Relaxed surfaces of Hf2TiSnO8 (P2)

Miller indices refer to the conventional cell with roughly a = 4.8 Å, b = 5.7 Å, c = 5.1 Å, beta = 90.5°. A slab's termination, or an adsorbate's site, needn't be the most stable one. Unless it was free, the lattice is the bulk crystal's, which may come from another functional.

A (101) slab (12 Hf, 48 O, 6 Sn and 6 Ti atoms), relaxed in r2SCAN+rVV10:
72
Lattice="6.8944 0 0 0 11.2672 0 0 0 25.6646" pbc="T T F"
O 2.381 8.654 7.327
O 1.652 0.053 7.564
Hf 3.387 7.037 7.625
O 1.38 3.523 7.726
O 1.846 6.09 7.948
Sn 1.618 1.746 8.417
O 4.22 5.03 8.579
Hf 2.077 9.86 8.873
O 3.996 10.368 8.955
O 3.454 2.565 9.126
Hf 2.248 4.567 9.208
O 6.542 2.177 9.335
O 3.966 7.803 9.274
Ti 5.497 3.833 9.39
O 6.624 7.985 9.377
Ti 5.428 9.44 9.6
O 6.84 10.58 9.623
O 6.84 4.939 9.712
O 1.918 0.763 10.327
O 2.081 6.194 10.651
Hf 0.127 6.76 10.864
O 2.04 9.04 10.914
Hf 6.832 0.95 10.988
Sn 3.391 1.953 11.102
O 2.029 3.53 11.05
O 4.877 3.505 11.124
Sn 3.463 7.522 11.214
O 4.858 0.617 11.387
O 5.041 6.288 11.42
O 4.902 9.066 11.353
O 0.104 10.676 12.442
O 0.213 2.255 12.531
O 0.266 5.068 12.541
O 0.285 7.854 12.606
Hf 5.184 4.735 12.756
Ti 1.561 9.509 12.767
Ti 1.656 3.875 12.898
Hf 4.928 10.368 12.909
O 2.932 2.221 13.059
O 3.004 7.889 13.134
O 2.952 10.702 13.124
O 3.113 5.042 13.223
O 5.07 0.654 14.244
O 5.21 3.433 14.312
O 5.253 6.25 14.278
Sn 6.649 1.889 14.451
O 5.235 9.139 14.54
Sn 6.72 7.586 14.563
O 1.188 9.164 14.614
Hf 3.28 6.583 14.676
Hf 3.09 1.127 14.801
O 1.177 3.406 14.75
O 1.136 0.561 15.014
O 1.299 6.397 15.338
O 3.272 4.947 16.041
O 3.272 10.573 15.953
Ti 4.683 3.806 16.065
O 3.487 2.351 16.287
O 3.57 7.81 16.329
Ti 4.614 9.466 16.274
O 6.145 2.17 16.391
O 6.657 8.199 16.538
Hf 0.969 10.201 16.457
O 6.115 4.735 16.71
Hf 1.14 4.226 16.792
O 5.891 10.663 17.086
Sn 1.6 7.379 17.247
O 1.371 0.456 17.717
O 1.838 9.156 17.939
Hf 6.725 1.403 18.039
O 1.565 5.687 18.1
O 0.836 3.02 18.338

A (101) slab (20 Hf, 80 O, 10 Sn and 10 Ti atoms), relaxed in r2SCAN+rVV10 with the first 44 atoms held:
120
Lattice="6.8944 0 0 0 11.2672 0 0 0 32.7743" pbc="T T F"
O 2.998 2.26 13.008
O 2.998 7.893 13.008
O 3.043 4.995 13.195
O 3.043 10.629 13.195
O 5.176 0.576 14.216
O 5.176 6.21 14.216
O 5.234 3.424 14.511
O 5.234 9.057 14.511
Hf 3.217 1.059 14.61
Sn 6.664 1.875 14.61
Hf 3.217 6.693 14.61
Sn 6.664 7.509 14.61
O 1.2 3.424 14.709
O 1.2 9.057 14.709
O 1.258 0.576 15.003
O 1.258 6.21 15.003
O 3.391 4.995 16.024
O 3.391 10.629 16.024
O 3.437 2.26 16.212
O 3.437 7.893 16.212
Ti 4.826 3.846 16.387
Hf 1.378 4.59 16.387
Ti 4.826 9.479 16.387
Hf 1.378 10.224 16.387
O 6.215 2.26 16.563
O 6.215 7.893 16.563
O 6.26 4.995 16.75
O 6.26 10.629 16.75
O 1.498 0.576 17.771
O 1.498 6.21 17.771
O 1.557 3.424 18.066
O 1.557 9.057 18.066
Hf 6.434 1.059 18.165
Sn 2.987 1.875 18.165
Hf 6.434 6.693 18.165
Sn 2.987 7.509 18.165
O 4.417 3.424 18.264
O 4.417 9.057 18.264
O 4.476 0.576 18.558
O 4.476 6.21 18.558
O 6.608 4.995 19.579
O 6.608 10.629 19.579
O 6.654 2.26 19.766
O 6.654 7.893 19.766
O 2.332 8.641 7.33
O 1.627 0.04 7.556
Hf 3.342 7.026 7.568
O 1.339 3.491 7.699
O 1.818 6.057 7.893
Sn 1.563 1.725 8.423
O 4.184 4.995 8.571
Hf 2.056 9.864 8.876
O 3.986 10.329 8.947
O 3.429 2.53 9.089
Hf 2.207 4.546 9.169
O 3.985 7.751 9.211
O 6.532 2.149 9.362
Ti 5.467 3.819 9.387
O 6.634 7.954 9.41
Ti 5.445 9.419 9.577
O 6.836 10.571 9.634
O 6.814 4.92 9.672
O 1.913 0.722 10.327
O 2.029 6.164 10.626
Hf 0.058 6.701 10.903
O 2.064 9.048 10.912
Hf 6.837 0.956 11.04
Sn 3.41 1.909 11.048
O 1.968 3.461 10.995
O 4.864 3.463 11.122
Sn 3.464 7.457 11.123
O 4.911 9.003 11.315
O 4.873 0.568 11.389
O 4.993 6.195 11.428
O 0.171 10.625 12.435
O 0.171 5.001 12.488
O 0.198 2.207 12.63
O 0.276 7.847 12.627
Ti 1.583 3.866 12.811
Ti 1.589 9.423 12.75
Hf 5.076 4.623 12.852
Hf 5.018 10.246 12.901
Hf 4.634 4.612 19.873
Hf 4.575 10.256 19.923
Ti 1.167 3.789 20.024
Ti 1.174 9.5 19.963
O 2.481 2.213 20.147
O 2.559 7.84 20.144
O 2.586 4.992 20.34
O 2.586 10.635 20.286
O 4.659 0.561 21.346
O 4.778 6.201 21.386
O 4.74 3.369 21.459
Sn 6.188 1.823 21.651
Hf 2.815 6.59 21.734
Sn 6.241 7.543 21.727
O 4.787 9.097 21.653
O 0.789 9.094 21.78
Hf 2.699 1.067 21.871
O 0.693 3.415 21.862
O 0.728 0.531 22.149
O 0.844 6.356 22.447
O 2.815 4.938 23.141
O 2.838 10.554 23.102
Ti 4.206 3.785 23.197
O 3.017 2.32 23.364
O 3.12 7.782 23.412
Ti 4.184 9.453 23.387
O 5.666 2.117 23.564
Hf 0.55 10.18 23.606
O 6.223 8.164 23.685
O 5.665 4.696 23.827
Hf 0.701 4.23 23.898
O 5.468 10.629 24.203
Sn 1.194 7.358 24.352
O 0.939 0.423 24.882
O 1.418 9.125 25.075
Hf 6.309 1.393 25.206
O 1.13 5.673 25.218
O 0.425 3.008 25.444
